Relaxed structures from a DFT study of these cases:
- MoF6 adsorbed on a full inhibitor layer of butanal (bound by butanal → C4H7O* + ½ H2; 5.6 per nm²) on bare TiN(100)
- the reaction MoF6 → MoF6* (between the inhibitors) at a full inhibitor layer of butanal (bound by butanal → C4H7O* + ½ H2; 5.6 per nm²) on bare TiN(100)
- the reaction [C4H7O]* + MoF6 → F* + [C4H7O]MoF5* at a full inhibitor layer of butanal (bound by butanal → C4H7O* + ½ H2; 5.6 per nm²) on bare TiN(100)
- MoF6 adsorbed on a full inhibitor layer of butanal (bound by butanal → C4H7O* + ½ H2; 5.6 per nm²), less one molecule per cell, on bare TiN(100)
- the reaction [C4H7O]* + MoF6 → F* + [C4H7O]MoF5* at a full inhibitor layer of butanal (bound by butanal → C4H7O* + ½ H2; 5.6 per nm²), less one molecule per cell, on bare TiN(100)
- the reaction MoF6 → MoF6* (between the inhibitors) at a full inhibitor layer of butanal (bound by butanal → C4H7O* + ½ H2; 5.6 per nm²), less one molecule per cell, on bare TiN(100)

They can include metastable forms and reference structures, such as a clean host or a free molecule. Learned potentials proposed many of the starting structures, and made any amorphous part.

A slab (C40F6H70MoN80O10Ti80), relaxed in r2SCAN+rVV10 with the first 80 atoms held:
287
Lattice="13.3585 0 0 0 13.3585 0 0 0 30" pbc="T T F"
N 0 0 6
N 6.679 0 6
Ti 4.676 0.668 6
Ti 11.355 0.668 6
N 2.672 1.336 6
N 9.351 1.336 6
Ti 0.668 2.004 6
Ti 7.347 2.004 6
N 5.343 2.672 6
N 12.023 2.672 6
Ti 3.34 3.34 6
Ti 10.019 3.34 6
N 1.336 4.008 6
N 8.015 4.008 6
Ti 6.011 4.676 6
Ti 12.691 4.676 6
N 4.008 5.343 6
N 10.687 5.343 6
Ti 2.004 6.011 6
Ti 8.683 6.011 6
N 0 6.679 6
N 6.679 6.679 6
Ti 4.676 7.347 6
Ti 11.355 7.347 6
N 2.672 8.015 6
N 9.351 8.015 6
Ti 0.668 8.683 6
Ti 7.347 8.683 6
N 5.343 9.351 6
N 12.023 9.351 6
Ti 3.34 10.019 6
Ti 10.019 10.019 6
N 1.336 10.687 6
N 8.015 10.687 6
Ti 6.011 11.355 6
Ti 12.691 11.355 6
N 4.008 12.023 6
N 10.687 12.023 6
Ti 2.004 12.691 6
Ti 8.683 12.691 6
Ti 0 0 8.112
Ti 6.679 0 8.112
N 4.676 0.668 8.112
N 11.355 0.668 8.112
Ti 2.672 1.336 8.112
Ti 9.351 1.336 8.112
N 0.668 2.004 8.112
N 7.347 2.004 8.112
Ti 5.343 2.672 8.112
Ti 12.023 2.672 8.112
N 3.34 3.34 8.112
N 10.019 3.34 8.112
Ti 1.336 4.008 8.112
Ti 8.015 4.008 8.112
N 6.011 4.676 8.112
N 12.691 4.676 8.112
Ti 4.008 5.343 8.112
Ti 10.687 5.343 8.112
N 2.004 6.011 8.112
N 8.683 6.011 8.112
Ti 0 6.679 8.112
Ti 6.679 6.679 8.112
N 4.676 7.347 8.112
N 11.355 7.347 8.112
Ti 2.672 8.015 8.112
Ti 9.351 8.015 8.112
N 0.668 8.683 8.112
N 7.347 8.683 8.112
Ti 5.343 9.351 8.112
Ti 12.023 9.351 8.112
N 3.34 10.019 8.112
N 10.019 10.019 8.112
Ti 1.336 10.687 8.112
Ti 8.015 10.687 8.112
N 6.011 11.355 8.112
N 12.691 11.355 8.112
Ti 4.008 12.023 8.112
Ti 10.687 12.023 8.112
N 2.004 12.691 8.112
N 8.683 12.691 8.112
Ti 4.665 0.647 10.224
Ti 11.371 0.658 10.22
N 2.674 1.343 10.231
N 9.353 1.331 10.242
Ti 0.67 1.987 10.221
Ti 7.348 2.025 10.214
N 5.338 2.665 10.243
N 12.022 2.676 10.225
Ti 3.348 3.367 10.217
Ti 10.002 3.353 10.208
Ti 6.014 4.668 10.233
Ti 12.679 4.713 10.211
Ti 2.015 6.007 10.237
Ti 8.707 6.004 10.23
Ti 4.674 7.344 10.234
Ti 11.354 7.355 10.229
Ti 0.64 8.668 10.226
Ti 7.356 8.712 10.232
Ti 3.373 10.038 10.22
Ti 10.031 9.997 10.228
N 1.338 10.677 10.237
Ti 6.002 11.331 10.22
Ti 12.688 11.363 10.228
N 10.683 12.017 10.235
Ti 1.994 12.691 10.223
Ti 8.677 12.67 10.218
N 6.677 13.356 10.235
N 1.328 4.006 10.25
N 8.012 4.012 10.266
N 4.012 5.349 10.272
N 10.688 5.35 10.259
N 0.003 6.685 10.273
N 6.69 6.684 10.265
N 2.669 8.024 10.262
N 9.35 8.012 10.275
N 5.348 9.342 10.268
N 12.024 9.353 10.271
N 8.019 10.688 10.267
N 4.007 12.026 10.26
N 0.002 13.356 10.262
Ti 6.668 0.001 12.209
Ti 2.664 1.331 12.212
Ti 12.034 2.649 12.195
N 12.678 4.656 12.24
Ti 1.329 10.697 12.211
Ti 10.696 12.044 12.219
N 4.671 0.674 12.326
N 11.354 0.673 12.339
Ti 9.336 1.33 12.297
N 0.666 2.004 12.328
N 7.326 1.978 12.289
Ti 5.34 2.678 12.309
N 3.309 3.328 12.289
N 10.045 3.329 12.256
Ti 1.335 4.021 12.31
N 6.043 4.674 12.318
N 2.036 6.018 12.321
N 8.677 5.983 12.289
Ti 6.676 6.668 12.277
N 4.678 7.325 12.316
N 11.361 7.353 12.314
Ti 2.69 8.011 12.295
N 0.674 8.697 12.338
N 7.335 8.695 12.284
N 3.328 10.04 12.261
N 10.026 10.035 12.302
N 6.009 11.366 12.316
N 12.696 11.367 12.317
N 2 12.693 12.313
N 8.686 12.707 12.312
Ti 8.022 3.987 12.45
Ti 13.34 6.698 12.449
Ti 4.005 5.335 12.491
Ti 9.374 8.022 12.486
Ti 5.356 9.37 12.489
Ti 0.007 0.009 12.609
Ti 10.694 5.317 12.555
Ti 12.032 9.365 12.605
Ti 8.022 10.706 12.553
Ti 3.999 12.038 12.582
O 8.244 3.565 14.345
O 0.127 6.348 14.312
O 9.084 7.947 14.303
O 5.061 9.198 14.322
O 0.038 0.003 14.414
O 4.203 4.971 14.364
O 10.729 5.258 14.36
O 11.96 9.386 14.41
O 7.973 10.817 14.368
O 3.938 12.073 14.393
H 7.978 0.9 14.739
H 3.731 2.341 14.704
C 9.142 2.671 14.696
H 12.931 3.773 14.669
H 2.62 10.014 14.693
C 8.977 1.319 14.799
C 5.018 4.012 14.777
C 0.911 5.388 14.761
C 4.747 2.682 14.873
H 10.134 3.078 14.91
C 0.601 4.067 14.867
C 4.072 8.547 14.938
C 7.991 7.781 15.046
H 9.993 12.807 14.998
H 6.015 4.341 15.077
H 1.906 5.704 15.083
H 7.916 5.675 15.06
C 2.815 9.023 15.092
H 5.663 0.775 15.207
H 11.024 0.856 15.202
H 1.518 2.165 15.27
C 10.032 0.459 15.432
C 7.438 6.597 15.379
H 4.365 7.594 15.376
H 7.566 8.704 15.435
H 0.958 8.029 15.497
C 7.45 11.213 15.53
H 6.547 11.824 15.45
H 6.665 2.176 15.615
C 11.488 9.577 15.646
C 3.553 12.337 15.647
C 5.651 1.778 15.656
C 1.447 3.168 15.714
C 10.684 5.577 15.657
H 2.816 13.137 15.739
C 13.321 13.262 15.746
H 2.456 3.577 15.772
H 10.965 10.526 15.788
H 0.195 11.197 15.83
H 10.262 6.559 15.857
C 1.798 8.468 16.043
H 5.523 6.024 16.242
H 13.178 0.851 16.258
H 11.534 3.803 16.368
H 12.184 7.779 16.435
C 0.048 12.106 16.409
C 6.456 6.525 16.513
C 11.119 4.771 16.633
H 2.803 6.607 16.636
C 11.646 8.701 16.642
H 1.361 9.328 16.566
H 4.716 10.867 16.561
H 8.84 10.202 16.701
C 7.966 10.849 16.711
C 4.007 11.676 16.718
H 6.184 7.541 16.817
C 9.838 0.359 16.945
C 5.219 1.678 17.12
C 0.897 3.068 17.137
C 2.346 7.494 17.078
H 8.808 0.091 17.181
H 4.169 1.391 17.214
H 13.236 2.675 17.16
H 10.051 1.321 17.417
H 7.323 4.751 17.418
H 10.494 12.958 17.378
H 5.344 2.641 17.615
H 0.88 4.056 17.598
H 5.82 0.936 17.65
C 7.084 5.783 17.694
H 1.553 7.148 17.745
H 3.114 7.971 17.69
H 1.526 2.424 17.752
F 3.661 4.527 17.776
H 6.549 11.895 17.902
C 13.262 11.96 17.887
H 8.018 6.265 17.998
C 11.115 8.903 18.023
C 7.386 11.203 18.036
C 11.096 5.109 18.084
H 10.728 9.922 18.13
H 12.353 11.376 18.082
C 3.584 11.985 18.116
H 2.75 12.694 18.095
H 10.576 6.059 18.232
H 10.253 8.24 18.184
H 6.15 9.429 18.261
H 0.714 11.324 18.255
H 12.397 0.535 18.402
H 12.126 5.256 18.438
H 2.428 10.163 18.417
H 6.411 5.756 18.549
H 0.788 0.459 18.592
H 9.415 3.84 18.627
H 8.136 11.732 18.639
H 4.397 12.5 18.644
C 13.224 13.245 18.7
H 10.998 3.075 18.828
C 6.934 9.959 18.805
C 10.449 4.014 18.932
H 7.766 9.263 18.939
C 3.211 10.736 18.915
H 12.513 7.579 19.026
H 13.031 9.26 18.99
H 4.07 10.074 19.029
C 12.161 8.609 19.099
F 1.798 5.244 19.504
F 4.206 6.338 19.586
F 2.906 2.843 19.65
Mo 3.543 4.597 19.654
F 5.282 3.94 19.769
H 6.55 10.22 19.793
H 13.097 13.017 19.759
H 2.861 11.001 19.913
H 10.454 4.282 19.989
H 11.751 8.752 20.1
F 3.422 4.67 21.497

A slab (C40F6H70MoN80O10Ti80), relaxed in r2SCAN+rVV10 with the first 80 atoms held:
287
Lattice="13.3585 0 0 0 13.3585 0 0 0 30" pbc="T T F"
N 0 0 6
N 6.679 0 6
Ti 4.676 0.668 6
Ti 11.355 0.668 6
N 2.672 1.336 6
N 9.351 1.336 6
Ti 0.668 2.004 6
Ti 7.347 2.004 6
N 5.343 2.672 6
N 12.023 2.672 6
Ti 3.34 3.34 6
Ti 10.019 3.34 6
N 1.336 4.008 6
N 8.015 4.008 6
Ti 6.011 4.676 6
Ti 12.691 4.676 6
N 4.008 5.343 6
N 10.687 5.343 6
Ti 2.004 6.011 6
Ti 8.683 6.011 6
N 0 6.679 6
N 6.679 6.679 6
Ti 4.676 7.347 6
Ti 11.355 7.347 6
N 2.672 8.015 6
N 9.351 8.015 6
Ti 0.668 8.683 6
Ti 7.347 8.683 6
N 5.343 9.351 6
N 12.023 9.351 6
Ti 3.34 10.019 6
Ti 10.019 10.019 6
N 1.336 10.687 6
N 8.015 10.687 6
Ti 6.011 11.355 6
Ti 12.691 11.355 6
N 4.008 12.023 6
N 10.687 12.023 6
Ti 2.004 12.691 6
Ti 8.683 12.691 6
Ti 0 0 8.112
Ti 6.679 0 8.112
N 4.676 0.668 8.112
N 11.355 0.668 8.112
Ti 2.672 1.336 8.112
Ti 9.351 1.336 8.112
N 0.668 2.004 8.112
N 7.347 2.004 8.112
Ti 5.343 2.672 8.112
Ti 12.023 2.672 8.112
N 3.34 3.34 8.112
N 10.019 3.34 8.112
Ti 1.336 4.008 8.112
Ti 8.015 4.008 8.112
N 6.011 4.676 8.112
N 12.691 4.676 8.112
Ti 4.008 5.343 8.112
Ti 10.687 5.343 8.112
N 2.004 6.011 8.112
N 8.683 6.011 8.112
Ti 0 6.679 8.112
Ti 6.679 6.679 8.112
N 4.676 7.347 8.112
N 11.355 7.347 8.112
Ti 2.672 8.015 8.112
Ti 9.351 8.015 8.112
N 0.668 8.683 8.112
N 7.347 8.683 8.112
Ti 5.343 9.351 8.112
Ti 12.023 9.351 8.112
N 3.34 10.019 8.112
N 10.019 10.019 8.112
Ti 1.336 10.687 8.112
Ti 8.015 10.687 8.112
N 6.011 11.355 8.112
N 12.691 11.355 8.112
Ti 4.008 12.023 8.112
Ti 10.687 12.023 8.112
N 2.004 12.691 8.112
N 8.683 12.691 8.112
N 6.677 -0.001 10.237
Ti 4.664 0.647 10.225
Ti 11.367 0.66 10.221
N 2.673 1.342 10.232
N 9.351 1.332 10.246
Ti 0.668 1.984 10.224
Ti 7.349 2.025 10.214
N 5.337 2.665 10.249
N 12.022 2.676 10.229
Ti 3.345 3.366 10.218
Ti 10.003 3.352 10.209
Ti 6.012 4.666 10.222
Ti 12.68 4.714 10.213
Ti 2.013 6.008 10.236
Ti 8.714 6.006 10.222
Ti 4.666 7.347 10.225
Ti 11.357 7.356 10.235
Ti 0.642 8.664 10.228
Ti 7.361 8.716 10.224
Ti 3.371 10.036 10.217
Ti 10.032 9.995 10.231
N 1.337 10.676 10.238
Ti 6.004 11.333 10.217
Ti 12.687 11.362 10.23
N 10.683 12.016 10.238
Ti 1.993 12.691 10.226
Ti 8.677 12.671 10.221
N 1.327 4.005 10.251
N 8.012 4.014 10.264
N 4.011 5.348 10.266
N 10.689 5.35 10.259
N 0.004 6.684 10.28
N 6.689 6.685 10.257
N 2.668 8.024 10.263
N 9.353 8.012 10.274
N 5.349 9.344 10.265
N 12.025 9.352 10.271
N 8.021 10.69 10.267
N 4.007 12.026 10.259
N 0 13.355 10.262
Ti 6.669 0.002 12.211
Ti 2.661 1.327 12.215
Ti 12.034 2.646 12.201
N 12.68 4.657 12.239
Ti 6.673 6.672 12.244
Ti 1.332 10.696 12.212
Ti 10.693 12.044 12.222
N 4.671 0.679 12.335
N 11.348 0.674 12.344
Ti 9.327 1.338 12.304
N 0.664 1.996 12.343
N 7.323 1.986 12.286
Ti 5.341 2.679 12.304
N 3.311 3.329 12.293
N 10.043 3.332 12.255
Ti 1.334 4.01 12.308
N 6.042 4.675 12.307
N 2.039 6.014 12.315
N 8.67 5.989 12.286
N 4.681 7.328 12.296
N 11.366 7.35 12.316
Ti 2.693 8.017 12.305
N 0.676 8.692 12.344
N 7.339 8.69 12.282
N 3.331 10.035 12.265
N 10.025 10.036 12.31
N 6.009 11.365 12.313
N 12.695 11.362 12.316
N 1.999 12.689 12.318
N 8.684 12.71 12.316
Ti 8.013 4.007 12.452
Ti 4.003 5.341 12.486
Ti 10.699 5.318 12.55
Ti 13.354 6.686 12.485
Ti 9.367 8.017 12.505
Ti 5.364 9.364 12.479
Ti 0 0.002 12.596
Ti 12.037 9.361 12.606
Ti 8.02 10.706 12.55
Ti 4.005 12.027 12.551
O 8.234 3.627 14.334
O 4.232 5.069 14.336
O 0.191 6.295 14.324
O 9.093 7.932 14.305
O 5.102 9.161 14.315
O 10.741 5.275 14.352
O 11.97 9.384 14.414
O 7.926 10.833 14.368
O 3.927 12.065 14.377
O 13.338 13.242 14.42
H 3.72 2.503 14.616
H 12.836 3.774 14.629
C 9.097 2.699 14.688
H 7.817 1.032 14.768
C 8.85 1.365 14.814
C 0.91 5.291 14.797
H 2.67 9.964 14.831
H 10.107 3.064 14.892
C 0.514 3.992 14.877
C 4.987 4.137 14.899
C 4.123 8.463 14.887
C 4.696 2.815 14.975
C 8.053 7.837 15.139
C 2.868 8.927 15.097
H 9.715 12.79 15.1
H 10.856 0.761 15.246
H 1.353 2.039 15.192
H 1.904 5.551 15.169
H 4.401 7.464 15.232
H 6.332 11.804 15.24
H 2.714 0.094 15.289
H 5.911 4.506 15.341
H 5.885 1.053 15.37
H 8.027 5.743 15.409
H 7.618 8.792 15.42
C 7.266 11.272 15.446
H 0.456 11.477 15.378
C 9.834 0.452 15.485
C 13.344 12.456 15.509
C 3.362 12.588 15.468
C 10.723 5.645 15.636
H 0.907 8.245 15.61
C 11.38 9.591 15.597
H 10.709 10.453 15.624
C 1.237 2.992 15.727
C 7.567 6.697 15.658
H 10.405 6.672 15.798
C 5.39 1.87 15.916
H 2.234 3.366 15.974
C 1.914 8.259 16.033
H 2.219 7.224 16.198
H 7.183 3.008 16.435
H 11.383 3.82 16.399
H 4.597 1.362 16.474
C 11.065 4.829 16.638
H 5.744 6.082 16.646
H 12.235 7.955 16.571
H 12.365 0.465 16.712
C 11.564 8.805 16.663
C 7.687 11.027 16.692
C 3.538 12.111 16.705
C 12.809 12.837 16.672
H 12.805 2.39 16.788
C 6.588 6.76 16.789
H 6.171 7.77 16.847
H 8.594 10.438 16.81
H 4.165 11.233 16.837
C 6.34 2.513 16.917
C 9.61 0.449 16.998
C 0.455 2.739 17.016
F 3.591 5.336 17.137
H 8.558 0.276 17.223
H 1.636 10.037 17.243
H 9.888 1.417 17.425
C 1.897 8.985 17.38
H 5.811 3.251 17.521
H 10.19 13.026 17.49
H 2.252 0.191 17.572
H 6.741 1.756 17.594
H 0.942 1.984 17.632
H 0.373 3.657 17.599
H 6.177 12.156 17.671
H 2.877 8.938 17.857
H 0.096 11.208 17.888
C 6.962 11.438 17.926
C 12.732 12.026 17.92
C 2.894 12.726 17.901
H 10.009 8.246 17.988
C 10.83 8.976 17.952
H 10.346 9.958 17.981
H 11.751 11.539 17.967
C 11.067 5.2 18.082
H 7.674 5.399 18.094
C 7.273 6.415 18.115
H 1.171 8.529 18.055
H 5.593 9.751 18.061
H 10.515 6.132 18.225
H 8.105 7.099 18.302
H 12.098 5.391 18.408
H 2.232 11.987 18.368
H 4.542 0.631 18.573
F 2.872 3.295 18.587
F 1.418 5.552 18.568
H 7.652 11.957 18.602
H 9.452 3.861 18.663
C 6.365 10.236 18.664
H 11.071 3.18 18.867
H 6.572 6.48 18.946
H 7.133 9.488 18.873
C 10.478 4.095 18.957
Mo 3.194 5.099 18.963
C 3.871 13.225 18.968
H 0.514 0.006 19.211
H 12.135 0.29 19.228
F 3.612 6.89 19.249
H 12.201 7.808 19.158
C 11.707 8.782 19.186
H 12.485 9.544 19.244
C 12.902 12.87 19.182
F 4.968 4.65 19.308
H 4.478 12.405 19.355
H 5.92 10.531 19.616
H 3.327 0.307 19.804
H 10.473 4.384 20.009
H 11.113 8.83 20.1
H 12.806 12.255 20.078
F 2.74 4.844 20.738

A slab (C40F6H70MoN80O10Ti80, net moment 0.7 μB), relaxed in r2SCAN+rVV10 with the first 80 atoms held:
287
Lattice="13.3585 0 0 0 13.3585 0 0 0 30" pbc="T T F"
N 0 0 6
N 6.679 0 6
Ti 4.676 0.668 6
Ti 11.355 0.668 6
N 2.672 1.336 6
N 9.351 1.336 6
Ti 0.668 2.004 6
Ti 7.347 2.004 6
N 5.343 2.672 6
N 12.023 2.672 6
Ti 3.34 3.34 6
Ti 10.019 3.34 6
N 1.336 4.008 6
N 8.015 4.008 6
Ti 6.011 4.676 6
Ti 12.691 4.676 6
N 4.008 5.343 6
N 10.687 5.343 6
Ti 2.004 6.011 6
Ti 8.683 6.011 6
N 0 6.679 6
N 6.679 6.679 6
Ti 4.676 7.347 6
Ti 11.355 7.347 6
N 2.672 8.015 6
N 9.351 8.015 6
Ti 0.668 8.683 6
Ti 7.347 8.683 6
N 5.343 9.351 6
N 12.023 9.351 6
Ti 3.34 10.019 6
Ti 10.019 10.019 6
N 1.336 10.687 6
N 8.015 10.687 6
Ti 6.011 11.355 6
Ti 12.691 11.355 6
N 4.008 12.023 6
N 10.687 12.023 6
Ti 2.004 12.691 6
Ti 8.683 12.691 6
Ti 0 0 8.112
Ti 6.679 0 8.112
N 4.676 0.668 8.112
N 11.355 0.668 8.112
Ti 2.672 1.336 8.112
Ti 9.351 1.336 8.112
N 0.668 2.004 8.112
N 7.347 2.004 8.112
Ti 5.343 2.672 8.112
Ti 12.023 2.672 8.112
N 3.34 3.34 8.112
N 10.019 3.34 8.112
Ti 1.336 4.008 8.112
Ti 8.015 4.008 8.112
N 6.011 4.676 8.112
N 12.691 4.676 8.112
Ti 4.008 5.343 8.112
Ti 10.687 5.343 8.112
N 2.004 6.011 8.112
N 8.683 6.011 8.112
Ti 0 6.679 8.112
Ti 6.679 6.679 8.112
N 4.676 7.347 8.112
N 11.355 7.347 8.112
Ti 2.672 8.015 8.112
Ti 9.351 8.015 8.112
N 0.668 8.683 8.112
N 7.347 8.683 8.112
Ti 5.343 9.351 8.112
Ti 12.023 9.351 8.112
N 3.34 10.019 8.112
N 10.019 10.019 8.112
Ti 1.336 10.687 8.112
Ti 8.015 10.687 8.112
N 6.011 11.355 8.112
N 12.691 11.355 8.112
Ti 4.008 12.023 8.112
Ti 10.687 12.023 8.112
N 2.004 12.691 8.112
N 8.683 12.691 8.112
Ti 4.665 0.647 10.223
Ti 11.371 0.658 10.219
N 2.674 1.342 10.231
N 9.353 1.331 10.242
Ti 0.67 1.987 10.221
Ti 7.348 2.025 10.214
N 5.338 2.665 10.244
N 12.022 2.676 10.225
Ti 3.348 3.367 10.217
Ti 10.002 3.353 10.208
Ti 6.014 4.668 10.234
Ti 12.679 4.712 10.21
Ti 2.015 6.007 10.237
Ti 8.707 6.004 10.231
Ti 4.674 7.344 10.234
Ti 11.354 7.355 10.229
Ti 0.641 8.668 10.226
Ti 7.356 8.713 10.232
Ti 3.373 10.038 10.22
Ti 10.03 9.997 10.228
N 1.338 10.677 10.237
Ti 6.002 11.331 10.22
Ti 12.687 11.362 10.228
N 10.683 12.017 10.236
Ti 1.994 12.691 10.223
Ti 8.676 12.669 10.218
N 6.677 13.357 10.235
N 1.328 4.006 10.25
N 8.012 4.012 10.267
N 4.012 5.349 10.273
N 10.687 5.35 10.258
N 0.003 6.684 10.273
N 6.69 6.684 10.266
N 2.669 8.024 10.263
N 9.35 8.012 10.274
N 5.348 9.343 10.268
N 12.024 9.353 10.27
N 8.019 10.688 10.267
N 4.007 12.026 10.259
N 0.002 13.356 10.262
Ti 6.668 0.002 12.209
Ti 2.663 1.331 12.213
Ti 12.034 2.649 12.196
N 12.677 4.656 12.238
Ti 1.33 10.697 12.212
Ti 10.696 12.043 12.219
N 4.67 0.674 12.324
N 11.353 0.673 12.338
Ti 9.337 1.331 12.298
N 0.666 2.004 12.327
N 7.325 1.978 12.29
Ti 5.34 2.678 12.312
N 3.309 3.328 12.287
N 10.046 3.329 12.256
Ti 1.333 4.019 12.313
N 6.043 4.674 12.318
N 2.036 6.018 12.321
N 8.677 5.984 12.288
Ti 6.675 6.669 12.279
N 4.678 7.325 12.315
N 11.361 7.353 12.314
Ti 2.69 8.011 12.297
N 0.674 8.696 12.337
N 7.334 8.696 12.283
N 3.329 10.04 12.259
N 10.026 10.036 12.302
N 6.009 11.366 12.315
N 12.695 11.365 12.317
N 2.001 12.692 12.313
N 8.686 12.707 12.312
Ti 8.022 3.987 12.452
Ti 4.005 5.335 12.494
Ti 13.341 6.697 12.45
Ti 9.374 8.021 12.484
Ti 5.357 9.369 12.489
Ti 0.007 0.009 12.608
Ti 10.694 5.318 12.558
Ti 12.032 9.364 12.608
Ti 8.021 10.708 12.559
Ti 4 12.038 12.585
O 8.248 3.566 14.345
O 0.128 6.337 14.309
O 9.08 7.946 14.298
O 5.06 9.194 14.32
O 0.036 0.002 14.41
O 4.202 4.969 14.364
O 10.73 5.263 14.361
O 11.957 9.379 14.41
O 7.975 10.82 14.371
O 3.942 12.071 14.393
H 7.988 0.901 14.739
H 3.731 2.34 14.699
C 9.147 2.674 14.697
H 12.919 3.766 14.667
H 2.625 10.02 14.687
C 8.986 1.322 14.799
C 5.018 4.011 14.775
C 0.909 5.373 14.754
C 4.749 2.679 14.863
H 10.137 3.083 14.915
C 0.592 4.053 14.86
C 4.066 8.541 14.928
C 7.979 7.78 15.029
H 10.009 12.813 15.002
H 6.014 4.341 15.077
H 1.906 5.683 15.073
H 7.927 5.674 15.078
C 2.81 9.024 15.078
H 5.674 0.774 15.172
H 11.033 0.866 15.21
H 1.505 2.148 15.255
C 10.042 0.465 15.435
C 7.436 6.597 15.378
H 4.353 7.586 15.364
H 7.536 8.705 15.392
H 0.944 8.046 15.461
C 7.479 11.213 15.547
H 6.6 11.86 15.489
C 5.657 1.771 15.635
H 6.669 2.174 15.597
C 11.471 9.565 15.641
C 1.434 3.148 15.705
C 10.679 5.582 15.658
C 3.562 12.322 15.651
C 13.331 13.24 15.742
H 2.442 3.558 15.771
H 10.919 10.498 15.772
H 0.183 11.172 15.787
H 2.813 13.11 15.754
H 10.257 6.564 15.857
C 1.785 8.467 16.018
H 13.204 0.823 16.269
H 5.533 6.004 16.263
H 11.528 3.808 16.373
H 12.205 7.789 16.447
C 0.053 12.073 16.383
C 6.454 6.537 16.512
H 4.752 10.862 16.548
C 11.109 4.776 16.636
H 2.794 6.602 16.592
C 11.644 8.699 16.644
H 1.356 9.325 16.551
H 8.842 10.135 16.688
C 7.991 10.811 16.717
C 4.032 11.66 16.715
H 6.159 7.556 16.784
C 9.843 0.365 16.947
C 2.316 7.473 17.041
C 5.229 1.648 17.098
H 13.218 2.647 17.143
C 0.878 3.043 17.125
H 8.813 0.091 17.181
H 4.18 1.362 17.192
H 10.049 1.328 17.42
H 10.502 12.968 17.383
H 7.354 4.811 17.475
H 5.83 0.895 17.613
H 5.358 2.601 17.61
H 0.858 4.029 17.59
H 1.508 2.401 17.741
F 3.709 4.534 17.656
C 7.109 5.85 17.712
H 1.511 7.101 17.678
H 3.063 7.937 17.688
H 6.597 11.855 17.936
C 13.285 11.905 17.86
H 8.04 6.356 17.98
C 11.09 8.892 18.017
C 11.071 5.11 18.087
H 10.695 9.909 18.122
C 7.437 11.164 18.053
H 12.378 11.32 18.056
C 3.611 11.952 18.116
H 2.77 12.652 18.105
H 10.546 6.057 18.232
H 10.227 8.226 18.159
H 0.742 11.263 18.208
H 6.22 9.377 18.294
H 12.422 0.468 18.42
H 2.47 10.118 18.412
H 12.096 5.258 18.452
H 0.817 0.4 18.572
H 9.392 3.823 18.594
H 6.448 5.851 18.576
H 8.196 11.694 18.642
H 4.42 12.473 18.645
C 13.258 13.179 18.691
H 10.979 3.076 18.836
C 7.003 9.918 18.829
C 10.417 4.01 18.923
C 3.257 10.691 18.905
H 12.479 7.572 19.037
H 7.843 9.231 18.959
H 12.982 9.257 19.028
H 4.121 10.032 19.001
C 12.116 8.599 19.111
F 1.814 5.267 19.4
F 4.203 6.358 19.43
Mo 3.565 4.603 19.542
F 2.982 2.824 19.563
F 5.319 3.957 19.639
H 13.155 12.936 19.749
H 6.624 10.177 19.819
H 2.917 10.943 19.911
H 10.391 4.282 19.978
H 11.682 8.729 20.104
F 3.399 4.665 21.384
